Relaxed point defects in TaVB3 (Cmcm)

Each is one defect in a periodic cell, named by the atoms that it adds and removes. Nearby atoms may have rearranged, and its site needn't be the most stable one. Unless it was free, the lattice is the bulk crystal's, which may come from another functional.

One V vacancy (B54Ta18V17), relaxed in r2SCAN:
89
Lattice="-9.5743 0 0 3.1914 0 -9.146 4.7872 -9.3562 0" pbc="T T T"
Ta -1.596 -8.002 -8.384
Ta 1.6 -8.002 -8.382
Ta 4.783 -8.002 -8.386
B -3.192 -6.115 -8.383
B 0.001 -6.115 -8.384
B 3.191 -6.137 -8.384
V -3.175 -3.843 -8.384
V -0.016 -3.843 -8.384
B -4.825 -2.346 -8.385
B -1.596 -2.28 -8.384
B 1.634 -2.346 -8.383
B -4.781 -0.467 -8.385
B 1.59 -0.467 -8.383
B -1.596 -0.449 -8.384
B 0 -8.91 -6.866
B 3.191 -8.905 -6.857
B 6.382 -8.911 -6.864
B -3.198 -7.07 -6.862
B 0.006 -7.069 -6.862
B 3.191 -7.06 -6.866
V -1.595 -5.518 -6.861
V 1.587 -5.507 -6.861
V 4.795 -5.507 -6.86
B -4.782 -3.227 -6.859
B -1.596 -3.232 -6.856
B 1.591 -3.225 -6.857
Ta -6.382 -1.391 -6.873
Ta -3.191 -1.359 -6.861
Ta -0.002 -1.358 -6.859
Ta -1.595 -8.008 -5.345
Ta 1.601 -7.99 -5.336
Ta 4.782 -7.991 -5.336
B -3.196 -6.119 -5.343
B 0.007 -6.12 -5.344
B 3.191 -6.113 -5.341
V -3.188 -3.837 -5.328
V -0.008 -3.836 -5.326
V 3.194 -3.841 -5.334
B -4.784 -2.281 -5.34
B -1.596 -2.279 -5.332
B 1.592 -2.283 -5.335
B -4.784 -0.453 -5.34
B 1.593 -0.455 -5.335
B -1.597 -0.448 -5.335
B -3.191 -8.905 -3.811
B 0.001 -8.904 -3.813
B 3.19 -8.904 -3.809
B -3.191 -7.074 -3.811
B -0.001 -7.07 -3.809
B 3.193 -7.07 -3.813
V -4.788 -5.515 -3.81
V -1.595 -5.515 -3.811
V 1.596 -5.515 -3.811
B -4.783 -3.229 -3.815
B -1.6 -3.229 -3.806
B 1.596 -3.228 -3.811
Ta -6.381 -1.357 -3.812
Ta -3.191 -1.35 -3.811
Ta -0.001 -1.357 -3.81
Ta -1.59 -7.991 -2.285
Ta 1.591 -7.99 -2.285
Ta 4.787 -8.008 -2.277
B -3.187 -6.119 -2.279
B 0.001 -6.113 -2.281
B 3.185 -6.12 -2.278
V -6.375 -3.836 -2.296
V -3.195 -3.837 -2.294
V -0.003 -3.841 -2.288
B -4.786 -2.279 -2.289
B -1.599 -2.281 -2.282
B 1.599 -2.283 -2.286
B -7.976 -0.455 -2.287
B -1.598 -0.453 -2.282
B -4.786 -0.448 -2.287
B -3.191 -8.911 -0.758
B 0 -8.905 -0.765
B 3.191 -8.91 -0.756
B -3.185 -7.07 -0.759
B 0 -7.06 -0.755
B 3.185 -7.069 -0.759
V -4.788 -5.518 -0.761
V -1.603 -5.507 -0.762
V 1.605 -5.507 -0.76
B -4.787 -3.232 -0.765
B -1.601 -3.227 -0.763
B 1.6 -3.225 -0.765
Ta -6.381 -1.358 -0.763
Ta -3.192 -1.359 -0.76
Ta -0.001 -1.391 -0.749
